Relaxed structures: Fm-3m Ag(110) on P-3m1 Li2CeP2(0001)

5 cells of Ag(110) on 4 of Li2CeP2(0001), with [001] along [11-20]; the film is strained by +1.4% and −0.7% in the plane and −0.3% along its normal. The learned potential PET-MAD placed the film on the substrate, for up to three pairs of terminations. DFT then relaxed up to 6 Å on each side of the interface, with the rest of the substrate held and the rest of the film rigid, and the same atoms of each slab alone.

The interface (Ag40Ce16Li32P32), relaxed in r2SCAN+rVV10:
120
Lattice="4.1392 0 0 0 14.3387 0 0 0 50.4" pbc="T T F"
Li 2.075 1.203 7.138
Li 0.005 4.787 7.138
Li 2.075 8.372 7.138
Li 0.005 11.957 7.138
P 0.005 2.396 7.992
P 2.075 5.981 7.992
P 0.005 9.566 7.992
P 2.075 13.15 7.992
Ce 0.007 0.005 9.539
Ce 2.076 3.59 9.539
Ce 0.007 7.175 9.539
Ce 2.076 10.759 9.539
P 2.073 1.197 11.065
P 0.003 4.781 11.065
P 2.073 8.366 11.065
P 0.003 11.951 11.065
Li 0 2.39 12.018
Li 2.07 5.974 12.018
Li 0 9.559 12.018
Li 2.07 13.144 12.018
Li 2.07 1.195 13.619
Li 0 4.78 13.619
Li 2.07 8.364 13.619
Li 0 11.949 13.619
P 0 2.39 14.596
P 2.07 5.974 14.596
P 0 9.559 14.596
P 2.07 13.144 14.596
Ce 0 0 16.133
Ce 2.07 3.585 16.133
Ce 0 7.169 16.133
Ce 2.07 10.754 16.133
P 2.07 1.195 17.671
P 0 4.78 17.671
P 2.07 8.364 17.671
P 0 11.949 17.671
Li 0 2.39 18.648
Li 2.07 5.974 18.648
Li 0 9.559 18.648
Li 2.07 13.144 18.648
Li 2.07 1.195 20.248
Li 0 4.78 20.248
Li 2.07 8.364 20.248
Li 0 11.949 20.248
P 0 2.39 21.225
P 2.07 5.974 21.225
P 0 9.559 21.225
P 2.07 13.144 21.225
Ce 0 0 22.763
Ce 2.07 3.585 22.763
Ce 0 7.169 22.763
Ce 2.07 10.754 22.763
P 2.07 1.195 24.3
P 0 4.78 24.3
P 2.07 8.364 24.3
P 0 11.949 24.3
Li 0 2.39 25.277
Li 2.07 5.974 25.277
Li 0 9.559 25.277
Li 2.07 13.144 25.277
Li 2.07 1.195 26.878
Li 0 4.78 26.878
Li 2.07 8.364 26.878
Li 0 11.949 26.878
P 4.139 2.402 27.839
P 2.069 13.126 27.842
P 2.057 5.978 27.869
P 0.003 9.555 27.871
Ce 0.004 0.001 29.322
Ce 2.065 3.57 29.356
Ce 4.126 7.172 29.369
Ce 2.069 10.751 29.396
P 1.972 1.206 30.926
P 0.109 11.99 30.975
P 0.082 4.736 31.061
P 1.953 8.326 31.068
Li 2.199 5.854 31.661
Li 2.34 13.272 31.694
Li 3.908 2.33 31.791
Li 3.847 9.696 31.851
Ag 0.195 6.789 32.702
Ag 1.27 3.821 33.297
Ag 1.293 0.795 33.35
Ag 1.068 11.988 33.359
Ag 1.491 9.113 33.473
Ag 3.341 2.251 34.686
Ag 3.325 5.113 34.717
Ag 3.293 13.651 34.67
Ag 3.282 10.748 34.804
Ag 3.411 7.923 34.948
Ag 1.234 0.766 36.159
Ag 1.278 3.621 36.152
Ag 1.291 6.471 36.158
Ag 1.252 12.266 36.17
Ag 1.262 9.4 36.265
Ag 3.328 2.198 37.61
Ag 3.339 5.059 37.612
Ag 3.318 13.685 37.609
Ag 3.325 7.93 37.692
Ag 3.332 10.838 37.656
Ag 1.258 0.773 39.068
Ag 1.258 3.641 39.068
Ag 1.258 6.509 39.068
Ag 1.258 9.377 39.068
Ag 1.258 12.244 39.068
Ag 3.327 2.21 40.481
Ag 3.327 5.078 40.481
Ag 3.327 7.945 40.481
Ag 3.327 10.813 40.481
Ag 3.327 13.681 40.481
Ag 1.256 0.773 41.982
Ag 1.256 3.641 41.982
Ag 1.256 6.509 41.982
Ag 1.256 9.377 41.982
Ag 1.256 12.244 41.982
Ag 3.323 2.206 43.287
Ag 3.323 5.074 43.287
Ag 3.323 7.942 43.287
Ag 3.323 10.81 43.287
Ag 3.323 13.677 43.287

The strained slab of Fm-3m Ag(110) alone (Ag40), relaxed in r2SCAN+rVV10:
40
Lattice="4.1392 0 0 0 14.3387 0 0 0 23.04" pbc="T T F"
Ag 1.25 0.765 6.578
Ag 1.248 3.633 6.585
Ag 1.247 6.5 6.583
Ag 1.249 9.369 6.585
Ag 1.248 12.235 6.581
Ag 3.322 2.2 7.887
Ag 3.319 5.067 7.889
Ag 3.32 7.935 7.886
Ag 3.32 10.804 7.888
Ag 3.319 13.671 7.883
Ag 1.254 0.766 9.39
Ag 1.253 3.635 9.395
Ag 1.25 6.503 9.393
Ag 1.249 9.372 9.391
Ag 1.252 12.239 9.392
Ag 3.324 2.199 10.799
Ag 3.323 5.069 10.798
Ag 3.322 7.937 10.799
Ag 3.322 10.805 10.799
Ag 3.323 13.669 10.798
Ag 1.254 0.765 12.243
Ag 1.254 3.633 12.243
Ag 1.254 6.501 12.243
Ag 1.254 9.369 12.243
Ag 1.254 12.236 12.243
Ag 3.322 2.202 13.656
Ag 3.322 5.07 13.656
Ag 3.322 7.938 13.656
Ag 3.322 10.805 13.656
Ag 3.322 13.673 13.656
Ag 1.251 0.765 15.157
Ag 1.251 3.633 15.157
Ag 1.251 6.501 15.157
Ag 1.251 9.369 15.157
Ag 1.251 12.236 15.157
Ag 3.318 2.198 16.462
Ag 3.318 5.066 16.462
Ag 3.318 7.934 16.462
Ag 3.318 10.802 16.462
Ag 3.318 13.669 16.462
